Relaxed structures from a DFT study of these cases:
- 1,2,4-triazole adsorbed on amorphous Al2O3 with 7.2 OH per nm²
- the reaction triazole → C2H2N3* + H* (by N-H scission; triazole = 1,2,4-triazole) on amorphous Al2O3 with 7.2 OH per nm²
- the reaction OH* + triazole → C2H2N3* + H2O (triazole = 1,2,4-triazole) on amorphous Al2O3 with 7.2 OH per nm²

They can include metastable forms and reference structures, such as a clean host or a free molecule. Learned potentials proposed many of the starting structures, and made any amorphous part.

A slab (Al36C2H17N3O61), relaxed in r2SCAN+rVV10 with the first 52 atoms held:
119
Lattice="10.3634 0 0 -0.0736 10.699 0 0 0 30" pbc="T T F"
H 0.559 4.656 6
H 9.607 0.713 6.198
H 5.632 10.403 6.731
O 0.467 5.129 6.828
O 9.748 10.666 6.761
H 9.216 6.821 7.071
O 5.081 10.394 7.52
H 5.85 3.325 7.611
H 1.074 0.032 7.696
O 8.667 6.339 7.703
O 9.895 2.857 7.856
O 7.309 9.059 7.923
O 7.394 1.112 8.008
O 5.21 2.731 8.013
O 2.407 3.369 8.13
Al 9.449 4.684 8.081
Al 1.776 5.05 8.104
O 2.843 6.349 8.106
Al 8.641 10.293 8.097
O 1.708 0.529 8.281
Al 1.059 2.227 8.485
Al 5.694 1.061 8.626
O 7.882 4.029 8.639
O 9.609 8.793 8.656
Al 8.473 2.212 8.85
Al 5.698 9.097 8.78
Al 8.071 7.672 8.858
O 3.776 9.044 9.201
Al 3.864 3.176 9.336
O 0.419 4.942 9.326
O 9.387 0.712 9.424
Al 3.141 7.388 9.432
O 4.031 1.361 9.509
O 6.329 7.542 9.528
Al 2.936 10.63 9.5
O 5.972 10.427 9.972
Al 6.879 4.149 10.114
O 0.801 2.328 10.245
O 5.134 4.168 10.174
Al 10.305 8.272 10.16
O 1.593 7.613 10.329
O 9.011 7.104 10.36
O 7.605 2.534 10.503
O 2.728 4.054 10.619
Al 0.226 0.58 10.739
O 4.096 6.629 10.674
Al 0.954 4.024 10.782
O 1.936 10.629 10.955
O 7.274 5.504 11.122
Al 5.875 6.843 11.183
O 9.971 9.604 11.252
Al 4.009 4.947 11.604
Al 5.889 10.115 11.641
Al 8.887 5.932 11.723
O 10.061 4.551 11.954
Al 8.02 1.818 12.087
Al 2.003 7.279 12.076
O 9.733 1.3 12.222
O 6.37 8.446 12.205
O 4.387 10.55 12.497
O 6.87 0.566 12.582
O 2.485 5.652 12.562
O 5.238 5.971 12.615
O 0.295 7.445 12.664
Al 2.553 10.397 12.681
O 4.505 3.582 12.784
Al 10.107 9.144 12.9
O 2.771 8.531 13.059
O 7.65 3.117 13.19
O 2.311 1.44 13.32
O 8.625 5.949 13.531
O 0.904 10.238 13.519
Al 0.392 1.224 13.734
Al 3.526 2.549 13.796
Al 6.036 3.359 13.774
Al 9.644 4.362 13.843
Al 7.082 8.477 13.886
Al 5.381 0.234 14.023
O 8.826 8.647 13.957
Al 2.259 5.395 14.291
Al 5.168 6.136 14.317
O 0.188 2.89 14.374
Al 9.964 7.032 14.42
O 5.086 1.914 14.501
O 0.563 5.508 14.54
H 1.626 3.347 14.83
O 2.586 3.71 14.796
O 6.63 9.979 14.778
O 6.017 4.699 14.912
O 3.515 6.538 14.874
O 6.488 7.154 14.866
Al 2.884 8.333 14.925
O 3.913 9.987 14.913
O 9.518 0.807 15.045
O 1.034 8.039 15.15
O 8.646 4.167 15.398
Al 7.614 5.643 15.388
Al 8.043 10.646 15.658
Al 9.248 2.523 15.773
O 8.968 6.837 15.934
H 3.954 10.063 15.88
H 0.855 8.301 16.059
O 7.6 1.597 16.23
H 8.675 7.678 16.341
H 6.749 1.949 16.492
O 3.105 8.553 16.692
O 8.364 9.433 16.869
O 10.001 2.709 17.337
N 7.073 5.561 17.321
H 2.916 7.81 17.265
H 5.434 6.931 17.587
H 8.88 9.67 17.639
H 0.159 2.011 17.728
H 8.572 4.175 18.035
C 6.123 6.227 18.033
C 7.726 4.834 18.219
N 6.141 5.948 19.317
N 7.163 5.065 19.406
H 7.412 4.672 20.299

A slab (Al36C2H17N3O61), relaxed in r2SCAN+rVV10 with the first 52 atoms held:
119
Lattice="10.3634 0 0 -0.0736 10.699 0 0 0 30" pbc="T T F"
H 0.559 4.656 6
H 9.607 0.713 6.198
H 5.632 10.403 6.731
O 0.467 5.129 6.828
O 9.748 10.666 6.761
H 9.216 6.821 7.071
O 5.081 10.394 7.52
H 5.85 3.325 7.611
H 1.074 0.032 7.696
O 8.667 6.339 7.703
O 9.895 2.857 7.856
O 7.309 9.059 7.923
O 7.394 1.112 8.008
O 5.21 2.731 8.013
O 2.407 3.369 8.13
Al 9.449 4.684 8.081
Al 1.776 5.05 8.104
O 2.843 6.349 8.106
Al 8.641 10.293 8.097
O 1.708 0.529 8.281
Al 1.059 2.227 8.485
Al 5.694 1.061 8.626
O 7.882 4.029 8.639
O 9.609 8.793 8.656
Al 8.473 2.212 8.85
Al 5.698 9.097 8.78
Al 8.071 7.672 8.858
O 3.776 9.044 9.201
Al 3.864 3.176 9.336
O 0.419 4.942 9.326
O 9.387 0.712 9.424
Al 3.141 7.388 9.432
O 4.031 1.361 9.509
O 6.329 7.542 9.528
Al 2.936 10.63 9.5
O 5.972 10.427 9.972
Al 6.879 4.149 10.114
O 0.801 2.328 10.245
O 5.134 4.168 10.174
Al 10.305 8.272 10.16
O 1.593 7.613 10.329
O 9.011 7.104 10.36
O 7.605 2.534 10.503
O 2.728 4.054 10.619
Al 0.226 0.58 10.739
O 4.096 6.629 10.674
Al 0.954 4.024 10.782
O 1.936 10.629 10.955
O 7.274 5.504 11.122
Al 5.875 6.843 11.183
O 9.971 9.604 11.252
Al 4.009 4.947 11.604
Al 5.895 10.124 11.645
Al 8.891 5.937 11.701
O 10.047 4.547 11.949
Al 8.017 1.816 12.085
Al 1.983 7.264 12.082
O 9.742 1.323 12.213
O 6.371 8.448 12.198
O 4.391 10.521 12.503
O 6.905 0.549 12.571
O 2.464 5.641 12.555
O 5.235 5.966 12.618
O 0.26 7.418 12.665
Al 2.552 10.383 12.703
O 4.513 3.569 12.759
Al 10.084 9.119 12.896
O 2.736 8.516 13.07
O 7.64 3.126 13.183
O 2.295 1.425 13.314
O 8.601 5.92 13.514
O 0.873 10.214 13.535
Al 0.392 1.193 13.709
Al 3.483 2.587 13.806
Al 6.011 3.331 13.773
Al 9.65 4.355 13.803
Al 7.056 8.515 13.883
O 8.807 8.611 13.964
Al 5.302 0.222 14.063
O 0.285 2.911 14.313
Al 2.253 5.343 14.294
Al 5.123 6.137 14.319
O 5.061 1.911 14.475
O 0.536 5.505 14.53
Al 9.953 7.036 14.466
H 1.21 3.245 14.644
O 2.623 3.733 14.79
O 6.48 7.143 14.806
O 6.593 10.004 14.798
O 6.035 4.708 14.92
O 3.482 6.538 14.862
Al 2.85 8.317 14.946
O 3.776 10.042 14.892
O 9.417 0.913 14.957
Al 7.634 5.626 15.097
O 0.98 8.039 15.192
O 8.648 4.133 15.36
Al 8.013 10.688 15.686
H 3.669 10.259 15.837
Al 9.177 2.509 15.868
O 8.844 6.738 15.948
H 0.795 8.425 16.057
H 8.553 7.588 16.339
O 7.65 1.581 16.445
O 3.114 8.517 16.683
O 8.449 9.404 16.779
H 6.824 1.831 16.929
H 4.229 3.786 17.012
O 0.032 2.565 17.125
H 2.003 2.419 17.168
N 2.964 2.099 17.344
C 4.132 2.751 17.297
H 2.975 7.763 17.255
N 5.124 1.92 17.593
H 8.868 9.626 17.611
N 3.165 0.806 17.675
C 4.478 0.744 17.816
H 10.232 3.15 17.866
H 4.901 10.518 18.07

A slab (Al36C2H17N3O61), relaxed in r2SCAN+rVV10 with the first 52 atoms held:
119
Lattice="10.3634 0 0 -0.0736 10.699 0 0 0 30" pbc="T T F"
H 0.559 4.656 6
H 9.607 0.713 6.198
H 5.632 10.403 6.731
O 0.467 5.129 6.828
O 9.748 10.666 6.761
H 9.216 6.821 7.071
O 5.081 10.394 7.52
H 5.85 3.325 7.611
H 1.074 0.032 7.696
O 8.667 6.339 7.703
O 9.895 2.857 7.856
O 7.309 9.059 7.923
O 7.394 1.112 8.008
O 5.21 2.731 8.013
O 2.407 3.369 8.13
Al 9.449 4.684 8.081
Al 1.776 5.05 8.104
O 2.843 6.349 8.106
Al 8.641 10.293 8.097
O 1.708 0.529 8.281
Al 1.059 2.227 8.485
Al 5.694 1.061 8.626
O 7.882 4.029 8.639
O 9.609 8.793 8.656
Al 8.473 2.212 8.85
Al 5.698 9.097 8.78
Al 8.071 7.672 8.858
O 3.776 9.044 9.201
Al 3.864 3.176 9.336
O 0.419 4.942 9.326
O 9.387 0.712 9.424
Al 3.141 7.388 9.432
O 4.031 1.361 9.509
O 6.329 7.542 9.528
Al 2.936 10.63 9.5
O 5.972 10.427 9.972
Al 6.879 4.149 10.114
O 0.801 2.328 10.245
O 5.134 4.168 10.174
Al 10.305 8.272 10.16
O 1.593 7.613 10.329
O 9.011 7.104 10.36
O 7.605 2.534 10.503
O 2.728 4.054 10.619
Al 0.226 0.58 10.739
O 4.096 6.629 10.674
Al 0.954 4.024 10.782
O 1.936 10.629 10.955
O 7.274 5.504 11.122
Al 5.875 6.843 11.183
O 9.971 9.604 11.252
Al 4.009 4.947 11.604
Al 5.896 10.124 11.644
Al 8.89 5.935 11.702
O 10.049 4.543 11.953
Al 8.015 1.816 12.087
Al 1.982 7.264 12.081
O 9.743 1.33 12.208
O 6.368 8.448 12.2
O 4.39 10.524 12.497
O 6.907 0.544 12.573
O 2.462 5.641 12.554
O 5.236 5.965 12.618
O 0.26 7.421 12.669
Al 2.551 10.385 12.71
O 4.509 3.571 12.762
Al 10.08 9.123 12.897
O 2.737 8.515 13.068
O 7.63 3.126 13.18
O 2.286 1.433 13.306
O 8.601 5.92 13.513
O 0.87 10.216 13.538
Al 0.385 1.195 13.707
Al 3.477 2.588 13.804
Al 6.006 3.333 13.774
Al 9.652 4.356 13.807
Al 7.051 8.517 13.885
O 8.802 8.614 13.963
Al 5.291 0.224 14.06
O 0.281 2.905 14.35
Al 2.251 5.346 14.294
Al 5.123 6.137 14.319
O 5.053 1.912 14.479
O 0.535 5.506 14.528
Al 9.952 7.037 14.465
H 1.221 3.246 14.658
O 2.61 3.732 14.787
O 6.479 7.144 14.807
O 6.576 10.004 14.805
O 9.382 0.912 14.919
O 6.034 4.709 14.922
O 3.482 6.537 14.862
Al 2.849 8.32 14.942
O 3.734 10.066 14.868
Al 7.635 5.624 15.098
O 0.984 8.037 15.196
O 8.645 4.128 15.353
Al 8.004 10.691 15.681
H 3.585 10.331 15.795
Al 9.199 2.509 15.857
O 8.844 6.739 15.944
H 0.806 8.396 16.074
H 8.551 7.589 16.335
O 7.684 1.578 16.486
O 3.136 8.518 16.677
O 8.448 9.406 16.771
H 6.858 1.841 16.96
H 2.019 2.485 17.142
O 0.069 2.553 17.099
H 4.258 3.841 17.128
H 3.016 7.751 17.236
N 2.976 2.147 17.315
C 4.148 2.79 17.339
N 3.161 0.833 17.565
N 5.129 1.935 17.606
H 8.878 9.625 17.598
C 4.471 0.752 17.736
H 4.88 10.506 17.938
H 10.176 2.425 18.012

A slab (Al36C2H17N3O61), relaxed in r2SCAN+rVV10 with the first 52 atoms held:
119
Lattice="10.3634 0 0 -0.0736 10.699 0 0 0 30" pbc="T T F"
H 0.559 4.656 6
H 9.607 0.713 6.198
H 5.632 10.403 6.731
O 0.467 5.129 6.828
O 9.748 10.666 6.761
H 9.216 6.821 7.071
O 5.081 10.394 7.52
H 5.85 3.325 7.611
H 1.074 0.032 7.696
O 8.667 6.339 7.703
O 9.895 2.857 7.856
O 7.309 9.059 7.923
O 7.394 1.112 8.008
O 5.21 2.731 8.013
O 2.407 3.369 8.13
Al 9.449 4.684 8.081
Al 1.776 5.05 8.104
O 2.843 6.349 8.106
Al 8.641 10.293 8.097
O 1.708 0.529 8.281
Al 1.059 2.227 8.485
Al 5.694 1.061 8.626
O 7.882 4.029 8.639
O 9.609 8.793 8.656
Al 8.473 2.212 8.85
Al 5.698 9.097 8.78
Al 8.071 7.672 8.858
O 3.776 9.044 9.201
Al 3.864 3.176 9.336
O 0.419 4.942 9.326
O 9.387 0.712 9.424
Al 3.141 7.388 9.432
O 4.031 1.361 9.509
O 6.329 7.542 9.528
Al 2.936 10.63 9.5
O 5.972 10.427 9.972
Al 6.879 4.149 10.114
O 0.801 2.328 10.245
O 5.134 4.168 10.174
Al 10.305 8.272 10.16
O 1.593 7.613 10.329
O 9.011 7.104 10.36
O 7.605 2.534 10.503
O 2.728 4.054 10.619
Al 0.226 0.58 10.739
O 4.096 6.629 10.674
Al 0.954 4.024 10.782
O 1.936 10.629 10.955
O 7.274 5.504 11.122
Al 5.875 6.843 11.183
O 9.971 9.604 11.252
Al 4.009 4.947 11.604
Al 5.901 10.113 11.643
Al 8.884 5.943 11.717
O 10.044 4.542 11.951
Al 8.028 1.814 12.08
Al 1.994 7.267 12.079
O 9.754 1.322 12.225
O 6.377 8.438 12.204
O 4.396 10.536 12.493
O 6.894 0.559 12.573
O 2.476 5.645 12.562
O 5.235 5.971 12.617
O 0.273 7.431 12.656
Al 2.562 10.389 12.684
O 4.518 3.553 12.754
Al 10.098 9.128 12.898
O 2.754 8.528 13.055
O 7.672 3.113 13.191
O 2.315 1.428 13.333
O 8.606 5.958 13.522
O 0.895 10.221 13.525
Al 0.424 1.201 13.716
Al 3.506 2.588 13.834
Al 6.031 3.347 13.75
Al 9.608 4.381 13.806
Al 7.067 8.463 13.891
Al 5.355 0.229 14.031
O 8.814 8.662 13.972
Al 2.263 5.345 14.303
Al 5.146 6.124 14.322
O 0.267 2.91 14.381
Al 9.961 7.022 14.429
O 5.096 1.912 14.5
O 0.545 5.492 14.52
H 1.22 3.263 14.66
O 2.607 3.723 14.796
O 6.618 9.975 14.773
O 6.022 4.689 14.893
O 3.497 6.548 14.869
O 6.474 7.141 14.877
Al 2.865 8.32 14.925
O 3.889 9.99 14.901
O 9.476 0.881 14.986
O 1.008 8.035 15.15
O 8.637 4.141 15.352
Al 7.594 5.629 15.377
Al 8.058 10.619 15.62
Al 9.147 2.504 15.803
O 8.953 6.802 15.932
H 3.899 10.071 15.87
H 0.803 8.394 16.021
O 7.592 1.547 16.294
H 8.685 7.64 16.362
H 6.714 1.87 16.501
O 3.072 8.588 16.683
O 8.483 9.422 16.807
N 7.127 5.426 17.331
H 2.885 7.872 17.288
O 9.838 2.722 17.399
H 0.364 3.071 17.472
H 8.813 9.704 17.66
H 8.64 4.04 17.816
H 5.512 6.703 17.759
C 6.232 5.989 18.132
N 7.848 4.63 18.151
C 7.351 4.746 19.385
N 6.332 5.595 19.414
H 7.753 4.201 20.223

A slab (Al36C2H17N3O61), relaxed in r2SCAN+rVV10 with the first 52 atoms held:
119
Lattice="10.3634 0 0 -0.0736 10.699 0 0 0 30" pbc="T T F"
H 0.559 4.656 6
H 9.607 0.713 6.198
H 5.632 10.403 6.731
O 0.467 5.129 6.828
O 9.748 10.666 6.761
H 9.216 6.821 7.071
O 5.081 10.394 7.52
H 5.85 3.325 7.611
H 1.074 0.032 7.696
O 8.667 6.339 7.703
O 9.895 2.857 7.856
O 7.309 9.059 7.923
O 7.394 1.112 8.008
O 5.21 2.731 8.013
O 2.407 3.369 8.13
Al 9.449 4.684 8.081
Al 1.776 5.05 8.104
O 2.843 6.349 8.106
Al 8.641 10.293 8.097
O 1.708 0.529 8.281
Al 1.059 2.227 8.485
Al 5.694 1.061 8.626
O 7.882 4.029 8.639
O 9.609 8.793 8.656
Al 8.473 2.212 8.85
Al 5.698 9.097 8.78
Al 8.071 7.672 8.858
O 3.776 9.044 9.201
Al 3.864 3.176 9.336
O 0.419 4.942 9.326
O 9.387 0.712 9.424
Al 3.141 7.388 9.432
O 4.031 1.361 9.509
O 6.329 7.542 9.528
Al 2.936 10.63 9.5
O 5.972 10.427 9.972
Al 6.879 4.149 10.114
O 0.801 2.328 10.245
O 5.134 4.168 10.174
Al 10.305 8.272 10.16
O 1.593 7.613 10.329
O 9.011 7.104 10.36
O 7.605 2.534 10.503
O 2.728 4.054 10.619
Al 0.226 0.58 10.739
O 4.096 6.629 10.674
Al 0.954 4.024 10.782
O 1.936 10.629 10.955
O 7.274 5.504 11.122
Al 5.875 6.843 11.183
O 9.971 9.604 11.252
Al 4.009 4.947 11.604
Al 5.898 10.12 11.643
Al 8.885 5.94 11.72
O 10.043 4.543 11.952
Al 8.032 1.82 12.085
Al 1.995 7.266 12.08
O 9.753 1.322 12.219
O 6.378 8.446 12.2
O 4.395 10.531 12.501
O 6.888 0.57 12.577
O 2.475 5.644 12.559
O 5.236 5.969 12.609
O 0.274 7.429 12.659
Al 2.557 10.391 12.688
O 4.527 3.552 12.753
Al 10.097 9.127 12.897
O 2.753 8.527 13.061
O 7.691 3.125 13.202
O 2.314 1.427 13.333
O 8.601 5.949 13.533
O 0.89 10.222 13.532
Al 0.41 1.204 13.717
Al 3.507 2.588 13.831
Al 6.038 3.34 13.758
Al 9.586 4.368 13.819
Al 7.069 8.472 13.883
Al 5.356 0.232 14.034
O 8.816 8.653 13.97
Al 2.26 5.337 14.298
Al 5.146 6.118 14.309
O 0.263 2.914 14.367
Al 9.963 7.017 14.43
O 5.092 1.91 14.5
O 0.543 5.491 14.522
H 1.204 3.26 14.656
O 2.62 3.725 14.798
O 6.617 9.978 14.781
O 6.029 4.691 14.887
O 3.499 6.54 14.86
O 6.462 7.153 14.858
Al 2.877 8.311 14.929
O 3.884 9.984 14.913
O 9.442 0.895 14.956
O 1.016 8.038 15.166
O 8.643 4.145 15.404
Al 7.592 5.638 15.382
Al 8.052 10.635 15.627
Al 9.174 2.507 15.858
O 8.953 6.808 15.935
H 3.875 10.111 15.875
H 0.756 8.488 15.978
O 7.612 1.548 16.334
H 8.691 7.65 16.358
H 6.795 1.851 16.726
O 3.144 8.518 16.699
O 8.483 9.437 16.819
N 6.932 5.674 17.284
H 5.377 7.175 17.273
H 2.731 7.858 17.257
O 10.031 2.517 17.358
H 0.444 3.07 17.447
H 8.934 9.748 17.606
C 5.987 6.45 17.798
H 8.213 4.24 18.255
C 7.411 4.961 18.343
N 5.916 6.192 19.104
N 6.811 5.249 19.477
H 5.31 6.612 19.789

A slab (Al36H14O61), relaxed in r2SCAN+rVV10 with the first 52 atoms held:
111
Lattice="10.3634 0 0 -0.0736 10.699 0 0 0 30" pbc="T T F"
H 0.559 4.656 6
H 9.607 0.713 6.199
H 5.632 10.403 6.731
O 0.467 5.129 6.829
O 9.748 10.666 6.761
H 9.216 6.821 7.071
O 5.081 10.394 7.52
H 5.85 3.325 7.611
H 1.074 0.032 7.696
O 8.667 6.339 7.703
O 9.895 2.857 7.856
O 7.309 9.059 7.923
O 7.394 1.112 8.008
O 5.21 2.731 8.013
O 2.407 3.369 8.13
Al 9.449 4.684 8.081
Al 1.776 5.05 8.104
O 2.843 6.349 8.106
Al 8.641 10.293 8.097
O 1.708 0.529 8.281
Al 1.059 2.227 8.485
Al 5.694 1.061 8.626
O 7.882 4.029 8.639
O 9.609 8.793 8.656
Al 8.473 2.212 8.85
Al 5.698 9.097 8.78
Al 8.071 7.672 8.858
O 3.776 9.044 9.201
Al 3.864 3.176 9.336
O 0.419 4.942 9.326
O 9.387 0.712 9.424
Al 3.141 7.388 9.432
O 4.031 1.361 9.509
O 6.329 7.542 9.528
Al 2.936 10.63 9.5
O 5.972 10.427 9.972
Al 6.879 4.149 10.114
O 0.801 2.328 10.245
O 5.134 4.168 10.174
Al 10.305 8.272 10.16
O 1.593 7.613 10.329
O 9.011 7.104 10.36
O 7.605 2.534 10.503
O 2.728 4.054 10.619
Al 0.226 0.58 10.739
O 4.096 6.629 10.674
Al 0.954 4.024 10.781
O 1.936 10.629 10.955
O 7.274 5.504 11.122
Al 5.875 6.843 11.183
O 9.971 9.604 11.252
Al 4.009 4.947 11.604
Al 5.871 10.118 11.639
Al 8.894 5.925 11.704
O 10.066 4.55 11.953
Al 8.006 1.815 12.092
Al 1.996 7.28 12.083
O 9.727 1.307 12.207
O 6.368 8.456 12.197
O 4.378 10.55 12.504
O 6.86 0.558 12.582
O 2.481 5.655 12.57
O 5.237 5.974 12.62
O 0.284 7.433 12.666
Al 2.545 10.396 12.68
O 4.495 3.598 12.807
Al 10.099 9.136 12.899
O 2.743 8.54 13.072
O 7.608 3.117 13.177
O 2.308 1.428 13.319
O 8.626 5.923 13.511
O 0.891 10.232 13.529
Al 0.376 1.219 13.724
Al 3.512 2.547 13.802
Al 6.015 3.345 13.81
Al 9.701 4.339 13.829
Al 7.08 8.517 13.877
Al 5.396 0.238 14.025
O 8.828 8.601 13.951
Al 2.262 5.407 14.305
Al 5.149 6.161 14.325
O 0.226 2.886 14.356
Al 9.954 7.04 14.442
O 5.065 1.909 14.499
O 0.557 5.512 14.548
H 1.622 3.343 14.825
O 2.584 3.718 14.8
O 6.508 7.154 14.805
O 6.659 10.003 14.79
O 6.041 4.729 14.93
O 3.507 6.569 14.877
Al 2.852 8.343 14.949
O 3.992 9.916 14.921
O 9.436 0.838 14.958
Al 7.659 5.629 15.105
O 0.998 8.015 15.182
O 8.652 4.152 15.356
Al 8.05 10.662 15.709
Al 9.263 2.514 15.789
O 8.869 6.756 15.941
H 4.11 9.919 15.885
H 0.954 7.993 16.147
O 7.634 1.604 16.322
H 8.572 7.601 16.34
O 3.006 8.457 16.73
O 8.404 9.409 16.856
H 7.081 1.859 17.06
O 10.185 2.458 17.248
H 2.584 9.143 17.248
H 0.186 3.266 17.606
H 8.977 9.613 17.597

A slab (Al36C2H15N3O60), relaxed in r2SCAN+rVV10 with the first 52 atoms held:
116
Lattice="10.3634 0 0 -0.0736 10.699 0 0 0 30" pbc="T T F"
H 0.559 4.656 6
H 9.607 0.713 6.199
H 5.632 10.403 6.731
O 0.467 5.129 6.829
O 9.748 10.666 6.761
H 9.216 6.821 7.071
O 5.081 10.394 7.52
H 5.85 3.325 7.611
H 1.074 0.032 7.696
O 8.667 6.339 7.703
O 9.895 2.857 7.856
O 7.309 9.059 7.923
O 7.394 1.112 8.008
O 5.21 2.731 8.013
O 2.407 3.369 8.13
Al 9.449 4.684 8.081
Al 1.776 5.05 8.104
O 2.843 6.349 8.106
Al 8.641 10.293 8.097
O 1.708 0.529 8.281
Al 1.059 2.227 8.485
Al 5.694 1.061 8.626
O 7.882 4.029 8.639
O 9.609 8.793 8.656
Al 8.473 2.212 8.85
Al 5.698 9.097 8.78
Al 8.071 7.672 8.858
O 3.776 9.044 9.201
Al 3.864 3.176 9.336
O 0.419 4.942 9.326
O 9.387 0.712 9.424
Al 3.141 7.388 9.432
O 4.031 1.361 9.509
O 6.329 7.542 9.528
Al 2.936 10.63 9.5
O 5.972 10.427 9.972
Al 6.879 4.149 10.114
O 0.801 2.328 10.245
O 5.134 4.168 10.174
Al 10.305 8.272 10.16
O 1.593 7.613 10.329
O 9.011 7.104 10.36
O 7.605 2.534 10.503
O 2.728 4.054 10.619
Al 0.226 0.58 10.739
O 4.096 6.629 10.674
Al 0.954 4.024 10.781
O 1.936 10.629 10.955
O 7.274 5.504 11.122
Al 5.875 6.843 11.183
O 9.971 9.604 11.252
Al 4.009 4.947 11.604
Al 5.861 10.087 11.621
Al 8.894 5.954 11.696
O 10.111 4.646 11.96
Al 8.045 1.72 12.066
Al 1.999 7.353 12.084
O 9.745 1.266 12.203
O 6.363 8.432 12.185
O 4.391 10.587 12.451
O 6.893 0.481 12.56
O 2.485 5.718 12.557
O 5.26 5.94 12.609
O 0.314 7.529 12.723
Al 2.563 10.485 12.667
O 4.379 3.599 12.919
Al 10.103 9.241 12.913
O 2.793 8.588 13.046
O 2.308 1.554 13.193
O 7.573 2.862 13.393
O 8.678 6.017 13.5
O 0.949 10.269 13.52
Al 5.912 3.368 13.802
Al 7.086 8.556 13.849
Al 0.521 1.253 13.882
Al 9.874 4.549 13.854
Al 5.375 0.267 13.976
O 8.831 8.7 13.988
Al 3.427 2.502 14.114
O -0.014 2.93 14.18
Al 2.327 5.565 14.284
Al 5.164 6.193 14.306
Al 9.999 7.19 14.491
O 5.131 1.916 14.55
O 0.643 5.669 14.627
O 9.258 0.823 14.772
O 6.528 7.185 14.774
O 6.571 9.988 14.791
O 3.89 10.078 14.834
Al 8.673 2.544 14.911
O 6.069 4.761 14.907
O 3.561 6.702 14.861
Al 2.891 8.466 14.921
O 2.802 4.014 14.963
Al 7.675 5.722 15.07
O 1.028 8.169 15.225
O 8.66 4.273 15.312
H 2.223 3.733 15.683
Al 7.969 10.673 15.657
N 1.434 1.172 15.751
H 3.867 10.249 15.791
N 2.699 1.662 15.853
O 8.879 6.842 15.942
H 0.887 8.545 16.103
O 7.539 1.684 16.168
H 6.678 2.006 16.444
H 8.582 7.675 16.356
O 3.121 8.742 16.666
O 8.467 9.534 16.866
C 1.093 0.813 16.989
C 3.022 1.572 17.148
H 0.139 0.361 17.214
H 2.966 8.067 17.324
H 3.978 1.902 17.528
H 8.204 9.604 17.783
N 2.051 1.045 17.897
